Relaxed structures: amorphous Ge30P10S40Se20

A learned potential made each cell by melting and quenching, and DFT then relaxed it at 0 K.

A cell of the glass, with its volume free (Ge30P10S40Se20), relaxed in r2SCAN+rVV10:
100
Lattice="13.8058 0 0 0 13.8058 0 0 0 13.8058" pbc="T T T"
S 3.854 5.742 0.033
S 4.758 2.203 0.123
Se 1.251 3.51 0.065
S 9.709 1.881 0.332
Se 6.504 8.28 0.297
Ge 10.98 10.278 0.587
S 8.853 10.892 0.902
Se 1.77 11.497 1.181
Ge 5.037 6.909 1.522
Se 13.484 6.908 1.662
S 12.733 0.256 1.943
Ge 0.482 4.68 1.889
Ge 7.306 4.332 1.998
Ge 7.939 9.141 1.977
Ge 9.049 2.129 2.44
Ge 13.59 12.037 2.355
S 6.829 2.203 2.502
S 3.482 8.222 2.457
S 12.148 10.309 2.495
Se 9.654 7.681 2.719
S 9.383 4.318 2.843
S 12.665 3.592 3.098
S 5.982 5.7 3.142
Se 2.086 1.514 3.407
S 2.127 4.833 3.478
S 4.106 12.524 3.54
Se 9.904 0.315 3.636
Ge 13.548 1.611 3.58
P 6.499 9.901 3.692
Ge 2.594 6.919 4.038
S 7.448 11.766 3.985
S 0.578 11.815 4.438
Ge 2.264 13.275 4.547
S 0.872 8.132 4.907
Ge 9.376 8.071 5.042
Ge 5.69 12.631 5.097
Se 7.086 8.567 5.402
Ge 8.772 0.764 5.641
Se 6.337 1.054 5.667
S 12.832 1.059 5.658
S 3.821 6.752 5.88
S 10.963 9.455 5.856
Ge 13.757 6.248 6.173
S 9.911 6.285 6.278
S 9.627 2.585 6.541
Se 6.745 4.574 6.778
Ge 2.556 8.502 6.795
Se 4.871 11.241 6.823
S 2.46 13.548 6.762
Ge 11.679 7.579 6.896
Ge 0.789 1.235 7.034
Se 1.692 3.429 7.03
Se 9.301 12.8 7.064
Ge 5.083 2.901 7.447
S 1.206 6.821 8.183
Ge 6.851 7.273 8.267
P 10.431 1.8 8.44
Se 8.593 9.487 8.544
P 6.089 12.257 8.47
P 8.54 0.499 8.634
Ge 7.725 4.287 8.942
S 11.661 11.522 8.99
S 13.652 0.755 9.066
S 5.054 8.58 9.115
S 0.843 9.845 9.25
Ge 1.854 3.91 9.391
S 3.65 5.34 9.45
Se 11.429 7.674 9.42
Se 9.957 3.794 9.477
Ge 6.528 10.193 9.491
S 6.285 2.599 9.597
P 1.093 13.011 9.745
Ge 13.772 7.803 9.84
Se 4.59 13.136 9.935
P 13.373 11.289 10.014
S 13.702 4.526 10.13
S 7.215 6.012 10.227
Ge 10.3 9.987 10.345
S 8.598 13.037 10.312
Se 2.893 2.258 10.739
Ge 4.685 3.828 10.724
S 11.044 1.12 11.303
P 9.022 1.058 11.405
S 6.741 10.523 11.674
S 1.307 13.522 11.803
Ge 4.903 11.765 11.857
S 0.585 7.451 11.965
P 13.141 10.529 12.05
Ge 13.159 3.173 12.114
S 3.24 10.264 12.092
Se 11.425 4.894 12.744
Ge 1.435 11.455 12.681
P 6.092 0.942 12.825
Se 11.761 12.069 12.966
Ge 5.295 4.218 13.083
Ge 12.59 6.82 13.267
S 10.852 8.312 13.275
P 8.361 0.396 13.484
S 7.413 4.693 13.58
S 5.243 13.003 13.696

A cell of the glass, with its volume free (Ge30P10S40Se20), relaxed in r2SCAN+rVV10:
100
Lattice="13.97 0 0 0 13.97 0 0 0 13.97" pbc="T T T"
Se 9.845 3.947 0.136
S 13.567 5.193 0.582
Ge 8.962 11.198 0.641
S 10.285 12.939 0.691
S 12.58 1.909 1.146
Se 12.747 8.933 1.121
S 0.167 12.735 1.159
Ge 10.393 8.627 1.29
Se 3.95 13.187 1.587
S 9.871 6.582 1.863
S 1.798 7.6 1.893
S 3.857 3.363 2.366
Ge 11.682 11.863 2.389
Se 5.271 6.47 2.529
S 4.784 9.843 2.611
S 9.5 10.239 2.653
Ge 1.788 13.156 2.652
P 7.155 3.729 2.856
Ge 11.788 5.885 3
Ge 7.347 7.909 3.224
S 7.291 1.77 3.553
Ge 3.476 8.118 3.561
P 5.18 4.479 3.66
S 1.367 11.267 3.811
S 1.131 0.937 3.858
Ge 2.465 2.739 4.014
S 10.725 4.085 3.954
Se 11.522 13.586 4.203
P 5.84 9.495 4.418
P 0.908 4.425 4.528
Ge 8.603 4.649 4.485
S 7.155 11.143 4.568
S 8.173 6.722 5.105
S 4.401 13.373 5.131
S 11.61 10.135 5.228
S 2.374 5.676 5.315
Se 12.808 6.892 5.528
P 7.02 1.82 5.718
S 3.917 2.604 5.744
Ge 12.493 12.122 5.747
P 0.914 11.962 5.77
Ge 6.265 12.522 6.086
S 8.029 13.968 6.193
S 8.357 3.324 6.36
Se 0.023 3.447 6.418
P 3.448 0.674 6.555
Ge 12.904 8.976 6.585
Se 1.105 9.965 6.796
S 5.035 5.891 6.913
Ge 3.059 4.685 7.37
Ge 13.448 5.563 7.393
S 5.748 9.452 7.576
S 11.85 12.697 7.874
S 8.937 10.605 8.095
Se 5.032 1.018 8.191
P 5.832 11.468 8.204
Se 1.235 6.754 8.503
S 11.979 8.843 8.612
Se 11.582 5.044 8.711
Se 3.605 11.522 8.72
Se 8.153 6.733 8.779
Ge 5.871 6.007 8.92
Ge 7.525 9.002 8.867
Ge 12.2 10.967 9.248
Ge 3.696 13.678 9.638
Se 1.542 0.629 9.837
S 5.586 4.03 9.975
S 4.666 7.474 10.119
S 0.283 10.902 10.149
Ge 8.867 11.275 10.223
S 8.228 13.424 10.543
Ge 12.764 5.357 10.747
Ge 1.318 5.735 10.795
S 8.786 3.057 10.975
S 7.326 9.836 10.953
S 10.928 11.129 11.075
Ge 0.656 12.83 11.154
Se 12.569 3.069 11.506
Ge 6.978 4.138 11.708
Se 4.842 0.405 11.782
Se 11.341 6.888 11.964
S 12.838 13.706 12.148
Ge 5.128 6.843 12.203
S 0.962 7.719 12.312
S 7.256 6.217 12.491
S 2.224 11.951 12.494
Ge 7.159 13.593 12.499
P 9.518 2.161 12.725
Se 3.661 5.269 13.233
Se 4.453 8.796 13.34
S 9.301 9.295 13.449
Ge 3.125 13.749 13.425
S 1.872 1.624 13.498
S 6.251 2.93 13.499
Ge 13.048 7.162 13.528
Ge 12.171 3.627 13.731
Ge 13.892 0.613 13.914
P 7.733 1.511 13.86
Ge 2.685 7.334 13.915
Se 6.718 11.732 13.917

A cell of the glass, with its volume free (Ge30P10S40Se20), relaxed in r2SCAN+rVV10:
100
Lattice="14.074 0 0 0 14.074 0 0 0 14.074" pbc="T T T"
Ge 11.815 13.637 0.025
Se 13.414 11.92 0.201
Se 3.211 8.029 0.34
S 13.698 4.832 0.537
Ge 5.405 4.351 0.631
Ge 8.194 6.594 0.592
Ge 7.196 1.875 0.653
Ge 12.981 2.801 0.843
Ge 2.981 10.288 1.058
Ge 5.059 13.062 1.065
S 7.238 13.765 1.182
S 7.421 8.608 1.386
Se 3.255 4.704 1.52
Se 11.064 9.854 1.457
S 0.358 1.553 2.028
S 11.147 3.187 2.113
Se 3.46 0.351 2.18
Se 4.965 10.983 2.243
S 11.247 13.702 2.207
P 6.977 3.639 2.29
Ge 4.592 6.987 2.303
S 1.188 10.104 2.315
S 8.37 5.294 2.373
Ge 1.461 7.753 2.376
Ge 9.081 9.447 2.648
Ge 5.164 1.911 2.976
Ge 13.045 0.391 3.32
S 8.487 11.456 3.5
P 12.435 3.615 3.718
Se 3.263 7.758 4.095
S 0.237 12.81 4.201
S 6.601 0.657 4.422
S 11.198 5.092 4.632
S 9.343 8.436 4.653
S 4.485 3.285 4.775
S 13.235 8.216 4.758
Se 12.14 1.724 5.067
S 1.988 1.554 5.197
P 4.013 12.564 5.222
Ge 9.478 10.587 5.285
S 11.616 11.329 5.402
Ge 12.834 6.231 5.655
S 5.383 11.052 5.677
P 5.222 0.265 5.831
Se 0.546 4.744 5.79
Ge 1.07 13.778 6.05
P 3.771 2.052 6.262
Ge 12.638 9.642 6.404
S 8.826 5.471 6.682
S 2.791 12.641 6.945
S 6.18 8.16 7.096
Se 8.857 11.355 7.416
Se 0.571 10.092 7.538
Ge 6.534 11.778 7.46
S 2.924 6.394 7.683
S 6.125 13.996 7.664
P 12.075 6.651 7.873
Se 11.072 8.621 7.944
Se 13.668 13.934 7.904
Ge 1.133 5.16 8.05
Ge 7.377 6.498 8.031
S 11.574 3.179 8.094
Ge 10.375 5.033 8.212
S 6 4.855 8.586
Se 1.147 3.03 8.996
Ge 0.161 11.92 9.047
S 13.621 6.44 9.198
Ge 6.257 8.915 9.224
Ge 4.327 6.09 9.391
S 5.982 11.101 9.504
Se 8.231 7.705 9.886
S 9.863 1.446 9.992
S 4.199 1.517 10.16
P 11.203 3.049 10.233
S 2.072 12.114 10.227
S 9.914 4.842 10.351
S 4.596 8.056 10.414
S 12.545 11.796 10.48
Ge 2.766 3.053 10.781
Ge 6.222 2.373 11.054
S 3.599 5.088 11.201
S 7.012 0.135 11.353
P 1.921 10.582 11.72
Ge 9.018 0.769 11.989
Ge 13.628 10.804 12.193
S 8.944 9.649 12.281
Se 12.746 8.586 12.381
S 1.798 2.719 12.734
S 5.786 10.646 12.693
Se 10.017 12.839 12.789
P 4.651 12.444 12.852
Se 12.47 1.546 12.987
Se 6.441 5.923 13.226
Ge 1.622 4.982 13.422
Ge 10.618 8.784 13.445
P 2.593 11.893 13.433
Se 5.176 2.257 13.47
S 9.016 2.411 13.507
S 10.218 6.598 13.744
Ge 7.768 10.842 13.939

A cell of the glass, with its volume free (Ge30P10S40Se20), relaxed in r2SCAN+rVV10:
100
Lattice="13.9026 0 0 0 13.9026 0 0 0 13.9026" pbc="T T T"
Ge 9.054 6.262 0.036
Se 9.986 8.454 0.096
Ge 1.097 8.816 0.126
Se 5.026 1.299 0.203
Se 12.723 2.409 0.732
P 12.243 0.012 0.757
S 13.234 9.813 1.069
Ge 4.009 10.111 1.104
Ge 3.471 2.698 1.162
S 12.81 6.14 1.389
Ge 11.812 8.143 1.537
Ge 9.942 13.891 1.519
S 2.711 8.325 1.601
S 6.164 9.784 1.592
Se 3.033 12.116 1.748
Se 9.586 4.913 1.921
S 4.445 4.371 2.329
S 2.204 1.277 2.428
Ge 0.329 2.385 2.703
P 6.194 3.245 2.664
S 9.735 12.106 2.885
Se 8.958 1.503 3.07
Ge 7.664 4.996 3.314
S 6.769 7.024 3.252
S 1.176 4.323 3.361
Ge 13.43 5.822 3.519
S 11.014 8.485 3.599
Se 5.889 12.8 3.649
Ge 6.168 10.426 3.746
Se 12.668 1.108 3.903
Ge 8.203 13.335 4.019
S 0.613 7.609 4.314
Se 13.698 11.215 4.492
S 8.21 10.093 4.611
Se 5.83 2.2 4.659
Ge 12.826 8.978 4.792
Se 11.777 4.877 4.893
S 4.654 9.133 4.876
Ge 6.004 7.361 5.333
S 8.495 4.663 5.35
Ge 13.284 0.507 6.109
Ge 6.606 3.861 6.173
Se 4.82 5.484 6.21
P 12.434 12.12 6.197
S 8.653 13.615 6.206
S 1.461 4.717 6.587
Ge 13.157 4.199 6.731
S 1.542 0.453 6.808
S 11.93 8.725 6.838
Ge 7.757 9.913 6.809
Ge 2.347 12.073 6.964
S 7.341 7.752 7.086
S 4.988 0.452 7.197
S 5.911 11.11 7.275
S 12.445 2.129 7.439
Ge 6.862 13.112 7.42
Se 1.443 8.447 7.643
P 13.87 11.504 7.687
S 7.323 2.619 7.909
S 9.347 10.606 8.14
Ge 0.981 6.166 8.261
P 13.318 9.325 8.3
S 12.761 5.533 8.497
S 9.829 5.163 8.753
Ge 0.968 0.25 9.313
S 13.178 12.587 9.337
Ge 4.374 0.525 9.353
Ge 1.096 2.822 9.456
Ge 8.233 3.856 9.516
Se 2.816 12.521 9.505
P 7.63 13.198 9.651
P 9.505 0.493 9.94
S 2.182 5.735 10.121
Ge 7.984 10.702 10.108
Se 3.491 2.441 10.312
S 6.36 4.755 10.266
Se 12.039 7.872 10.354
S 5.088 7.853 10.474
Ge 10.277 6.441 10.591
S 6.114 0.218 10.745
S 8.549 7.876 10.687
P 1.895 7.619 11.09
Se 8.924 2.28 11.169
S 13.477 3.012 11.226
Ge 6.808 6.666 11.276
S 9.95 11.014 11.389
S 5.059 10.901 11.609
Ge 9.897 13.126 11.924
P 3.882 7.595 12.152
S 10.087 5.037 12.379
S 1.785 10.394 12.551
S 1.377 0.159 12.749
P 3.842 9.843 12.681
S 12.05 13.404 12.677
S 0.699 7.007 12.774
Ge 0.724 2.225 12.897
Ge 3.603 13.283 13.358
Se 2.132 3.96 13.59
Se 6.696 6.428 13.642
Se 8.405 13.787 13.627

A cell of the glass, with its volume free (Ge30P10S40Se20), relaxed in r2SCAN+rVV10:
100
Lattice="13.8136 0 0 0 13.8136 0 0 0 13.8136" pbc="T T T"
S 0.994 2.845 0.039
Se 2.633 8.728 0.031
S 7.892 10.706 0.078
Se 12.038 11.67 0.729
S 11.462 1.605 0.824
Ge 2.76 10.872 0.985
P 5.796 2.499 1.071
Se 9.263 6.354 1.134
S 4.822 11.752 1.064
Se 6.166 8.048 1.689
P 5.679 4.643 1.788
P 1.063 13.622 1.859
S 8.331 13.365 2.001
S 1.766 5.506 2.064
Ge 0.633 2.277 2.257
Ge 7.706 11.169 2.261
S 13.101 7.376 2.415
P 12.729 12.927 2.458
P 1.374 7.519 2.664
S 2.922 2.328 2.891
Ge 3.601 4.413 2.871
Ge 8.217 7.533 2.9
P 5.411 10.952 2.929
S 2.156 10.606 3.101
S 11.067 4.456 3.193
Se 9.113 9.684 3.549
Ge 2.616 12.803 3.467
P 5.011 12.911 3.939
Se 12.802 11.291 4.038
Ge 12.47 5.996 4.067
S 8.259 2.622 4.277
Ge 9.518 4.409 4.796
S 8.235 6.317 4.88
Se 1.697 8.009 4.894
S 0.228 4.554 4.976
Se 4.199 5.26 4.973
S 12.023 0.868 5.084
S 1.75 13.714 5.318
Ge 13.465 12.991 5.529
Ge 2.031 5.832 5.648
Se 4.665 1.99 5.712
S 11.71 7.05 5.798
S 4.809 12.047 5.852
Ge 6.971 2.343 6.114
S 6.967 9.358 6.617
S 10.195 10.936 6.791
S 10.715 3.816 6.859
Ge 5.174 0.104 7.058
Ge 11.878 1.783 7.092
S 7.42 0.438 7.165
Ge 12.761 5.334 7.155
Se 7.153 4.383 7.324
S 3.473 9.04 7.476
Se 13.753 12.097 7.663
Se 0.247 2.433 7.76
Se 2.245 5.491 7.966
Ge 8.645 9.878 8.006
Ge 5.564 8.953 8.318
Ge 11.509 11.963 8.329
S 0.021 8.446 8.414
Se 10.713 0.401 8.645
Ge 2.119 7.73 8.687
S 9.584 7.973 8.704
Se 3.927 0.11 9.029
Ge 3.619 2.553 8.984
S 5.963 6.99 9.308
Ge 7.519 3.638 9.524
P 5.518 10.882 9.67
Se 7.762 11.322 9.728
Ge 0.195 3.104 10.113
Ge 8.06 7.15 10.106
S 13.31 5.199 10.198
S 8.546 1.821 10.313
Ge 13.474 9.398 10.436
Se 11.502 10.784 10.389
S 8.848 5.113 10.527
S 5.578 3.225 10.64
Se 1.55 10.925 10.679
S 2.724 7.321 10.776
S 2.188 2.496 10.855
P 12.223 2.076 11.186
Ge 3.051 9.375 11.606
S 5.203 10.01 11.599
S 13.05 0.178 11.682
Ge 6.97 1.85 11.884
S 8.368 8.318 11.977
S 12.804 8.141 12.081
S 9.647 13.377 12.164
Ge 0.153 6.037 12.359
S 6.044 5.843 12.465
S 6.211 13.647 12.479
Ge 12.672 3.015 13.286
Ge 11.548 13.643 13.301
S 4.302 2.998 13.447
Se 11.867 5.165 13.538
Ge 7.419 7.117 13.643
Ge 8.049 12.906 13.636
Se 1.634 12.694 13.707
S 7.653 2.841 13.76
P 4.495 5.133 13.76

A cell of the glass, with its volume free (Ge30P10S40Se20), relaxed in r2SCAN+rVV10:
100
Lattice="13.7752 0 0 0 13.7752 0 0 0 13.7752" pbc="T T T"
S 2.932 8.504 0.089
S 7.595 3.948 0.261
S 11.645 5.551 0.548
Ge 6.514 5.929 0.602
Ge 2.468 6.378 0.745
P 4.905 10.946 0.835
Se 10.905 11.591 0.761
S 3.168 12.057 1.097
Ge 12.827 7.27 1.374
P 4.542 8.838 1.405
Se 4.949 1.748 1.674
Se 4.47 5.542 1.821
Se 8.195 7.194 1.863
Se 6.613 11.606 2.043
S 12.1 1.973 2.268
Ge 11.985 4.217 2.27
S 8.514 0.998 2.539
S 0.25 10.934 2.534
P 0.958 6.633 2.652
Ge 6.901 2.768 2.771
S 11.591 8.585 2.784
S 0.376 4.608 2.964
Ge 2.446 11.055 2.998
S 3.703 9.19 3.285
Ge 10.18 2.031 3.503
Se 10.098 4.408 3.698
P 13.313 9.352 3.782
S 6.744 5.626 4.203
Ge 7.157 8.011 4.242
S 1.201 1.652 4.5
Se 10.104 11.313 4.501
S 3.061 12.52 4.578
Se 3.477 4.549 4.889
Ge 6.106 1.718 5.087
Ge 13.277 3.041 5.15
Ge 12.229 10.714 5.412
Se 6.949 13.219 5.531
S 10.609 1.222 5.553
S 9.098 7.898 5.602
S 1.864 9.626 5.822
Ge 9.296 13.178 5.764
Ge 2.612 2.615 5.904
S 13.398 12.586 5.868
P 6.989 4.976 6.115
Ge 1.705 11.805 6.214
S 7.633 3.068 6.389
S 0.474 6.522 6.421
Se 4.329 1.27 6.751
Ge 4.735 5.324 6.762
S 4.427 7.54 6.762
Ge 8.67 6.391 7.122
Ge 0.431 8.607 7.212
S 6.631 10.294 7.217
S 10.561 5.197 7.311
S 12.153 9.452 7.302
Se 0.763 3.167 7.465
Se 9.686 12.749 8.053
S 2.624 12.159 8.218
Ge 0.869 5.423 8.336
P 1.736 0.299 8.46
Ge 7.582 11.799 8.594
S 4.244 4.334 8.7
Ge 3.434 7.708 8.79
Ge 6.71 9.003 9.048
Se 7.696 6.839 9.229
S 1.42 8.7 9.193
S 6.085 13.314 9.311
Ge 11.212 4.645 9.394
S 13.703 13.704 9.41
S 11.451 2.413 9.516
P 2.873 5.608 9.625
S 13.083 5.746 9.916
P 3.06 1.253 10.043
Se 7.613 2.45 10.142
S 4.708 8.998 10.066
S 7.999 10.36 10.294
P 7.459 0.278 10.747
S 1.654 2.674 10.678
Se 11.058 12.385 10.822
Ge 9.804 2.646 11.018
P 12.274 10.504 10.955
S 9.877 4.904 11.158
Ge 0.642 13.155 11.469
S 0.47 10.942 11.643
Se 2.965 13.435 11.667
S 4.597 3.904 12.141
Se 6.473 7.313 12.509
S 9.968 8.189 12.626
Se 6.212 0.424 12.676
S 5.432 10.959 12.676
Se 1.388 5.322 12.785
Ge 2.504 3.049 12.911
Ge 11.487 9.761 13.029
Ge 11.353 13.368 12.952
Se 9.849 1.464 13.11
S 13.419 0.42 13.175
Ge 5.807 2.635 13.432
S 13.378 8.599 13.488
Ge 7.706 11.39 13.51
Ge 8.052 8.785 13.694
